Relaxed structures: K0.5Ag0.5TaO3/AgSbO3 on LSAT(001)

Each layer is strained to the substrate's lattice, and an alloy is one ordered cell. In a superlattice, the layers' middles were held while the interfaces relaxed.

Bulk K0.5Ag0.5TaO3, strained in its (001) plane, started from a⁻a⁻c⁺ tilts (K0.5Ag0.5TaO3), relaxed in r2SCAN:
{"group": "Cmcm", "cell": {"a": 7.726, "b": 7.726, "c": 8.027}, "sites": [["Ag", "4c", 0, 0.4954, 0.25], ["K", "4c", 0, 0.0067, 0.75], ["O", "8e", 0.2169, 0, 0], ["O", "8f", 0, 0.2823, 0.526], ["O", "8g", 0.226, 0.2561, 0.25], ["Ta", "8d", 0.25, 0.25, 0]]}

Bulk K0.5Ag0.5TaO3, strained in its (001) plane, started from a⁻a⁻c⁻ tilts (K0.5Ag0.5TaO3), relaxed in r2SCAN:
{"group": "P2/c", "cell": {"a": 5.463, "b": 5.463, "c": 8.05, "beta": 90.01}, "sites": [["Ag", "2f", 0.5, 0, 0.25], ["K", "2e", 0, 0.5, 0.75], ["O", "2e", 0, 0.0001, 0.75], ["O", "2f", 0.5, 0.4998, 0.75], ["O", "4g", 0.2135, 0.2865, 0.4999], ["O", "4g", 0.2871, 0.2129, 0.0001], ["Ta", "2a", 0, 0, 0], ["Ta", "2b", 0.5, 0.5, 0]]}

Bulk AgSbO3, strained in its (001) plane, started from a⁻a⁻c⁺ tilts (AgSbO3), relaxed in r2SCAN:
{"group": "Pnma", "cell": {"a": 5.463, "b": 7.849, "c": 5.463}, "sites": [["Ag", "4c", 0.0172, 0.75, 0.4981], ["O", "4c", 0.0131, 0.25, 0.0778], ["O", "8d", 0.2125, 0.0408, 0.7117], ["Sb", "4a", 0, 0, 0]]}

Bulk AgSbO3, strained in its (001) plane, started from a⁻a⁻c⁻ tilts (AgSbO3), relaxed in r2SCAN:
{"group": "C2/c", "cell": {"a": 9.563, "b": 5.463, "c": 5.463, "beta": 124.57}, "sites": [["Ag", "4e", 0, 0.2481, 0.25], ["O", "4e", 0, 0.1807, 0.75], ["O", "8f", 0.2159, 0.4525, 0.2637], ["Sb", "4c", 0.25, 0.25, 0]]}

A superlattice of the two layers (17 Ag, 7 K, 72 O, 11 Sb and 13 Ta atoms), relaxed in r2SCAN:
120
Lattice="5.463 0 0 0 5.463 0 0 0.1024 47.7417" pbc="T T T"
Ta 2.721 2.735 -0.002
O 3.904 1.149 0.092
O 4.302 3.896 0.18
Ag 2.727 0.039 1.935
Ag 0.019 2.757 1.937
O 0.322 0.083 1.963
O 2.464 2.646 1.98
O 3.824 4.392 3.644
O 4.381 1.673 3.719
Sb 5.459 0.028 3.933
Sb 2.733 2.75 3.941
O 1.087 3.844 4.13
O 1.632 1.118 4.217
Ag 2.745 0.024 5.906
O 3.1 2.786 5.906
Ag 5.461 2.766 5.899
O 5.091 5.462 5.905
O 1.106 1.662 7.606
O 1.625 4.394 7.606
Sb 0 0.037 7.875
Sb 2.732 2.769 7.875
O 3.838 1.143 8.143
O 4.357 3.875 8.143
O 0.379 0.047 9.843
Ag 2.721 0.047 9.843
Ag 0.01 2.778 9.843
O 2.353 2.778 9.843
O 4.357 1.681 11.544
O 3.838 4.413 11.544
Sb 0 0.056 11.812
Sb 2.732 2.787 11.812
O 1.625 1.162 12.08
O 1.106 3.894 12.08
Ag 2.742 0.065 13.78
O 5.084 0.065 13.78
O 3.11 2.797 13.78
Ag 5.453 2.797 13.78
O 1.098 1.707 15.503
O 1.63 4.437 15.478
Sb 5.459 0.071 15.746
Sb 2.733 2.808 15.746
O 3.826 1.171 16.018
O 4.372 3.896 15.996
O 0.336 0.062 17.711
Ag 2.72 0.082 17.722
Ag 0.007 2.806 17.733
O 2.389 2.874 17.71
O 4.363 1.729 19.514
O 3.831 4.471 19.498
Sb 0.013 0.094 19.68
Sb 2.727 2.832 19.68
O 1.613 1.227 19.805
O 1.106 3.934 19.945
K 2.732 0.074 21.708
O 5.337 0.097 21.672
O 2.954 2.848 21.667
Ag 5.446 2.811 21.714
O 1.208 1.633 23.522
O 1.531 4.355 23.645
Ta 0.008 0.099 23.672
O 3.922 1.284 23.735
Ta 2.743 2.814 23.678
O 4.268 4.032 23.848
K 2.761 0.057 25.678
O 0.105 0.237 25.676
Ag 0.024 2.806 25.678
O 2.579 2.757 25.676
O 4.279 4.017 27.481
Ta 0 0.098 27.679
O 3.919 1.284 27.673
Ta 2.733 2.833 27.682
O 1.549 4.377 27.691
O 1.192 1.642 27.878
K 2.697 0.139 29.685
O 2.898 2.928 29.684
Ag 5.44 2.857 29.684
O 5.365 5.404 29.684
O 1.189 1.645 31.479
Ta 0 0.102 31.688
O 3.917 1.288 31.688
Ta 2.732 2.834 31.688
O 1.546 4.38 31.688
O 4.274 4.023 31.897
O 0.098 0.267 33.695
O 2.567 2.736 33.695
Ag 0.025 2.809 33.695
K 2.768 5.529 33.695
O 4.274 4.023 35.493
Ta 0 0.102 35.702
O 3.917 1.288 35.702
Ta 2.732 2.834 35.702
O 1.546 4.38 35.702
O 1.189 1.645 35.911
K 2.695 0.139 37.708
O 2.896 2.932 37.708
Ag 5.438 2.859 37.708
O 5.365 5.401 37.708
O 1.191 1.642 39.506
Ta 0.002 0.099 39.715
O 3.92 1.285 39.718
Ta 2.733 2.832 39.717
O 1.549 4.379 39.712
O 4.277 4.02 39.922
O 0.106 0.255 41.725
O 2.569 2.736 41.72
Ag 0.031 2.803 41.717
K 2.771 5.524 41.723
O 4.279 4.019 43.51
Ta 0.007 0.098 43.728
O 3.93 1.284 43.711
Ta 2.742 2.828 43.729
O 1.551 4.367 43.74
O 1.208 1.628 43.922
K 2.709 0.141 45.725
O 2.925 2.899 45.737
Ag 5.437 2.855 45.702
O 5.343 5.397 45.73
O 1.164 1.656 47.454
O 1.565 4.385 47.671
Sb 0.007 5.561 47.726
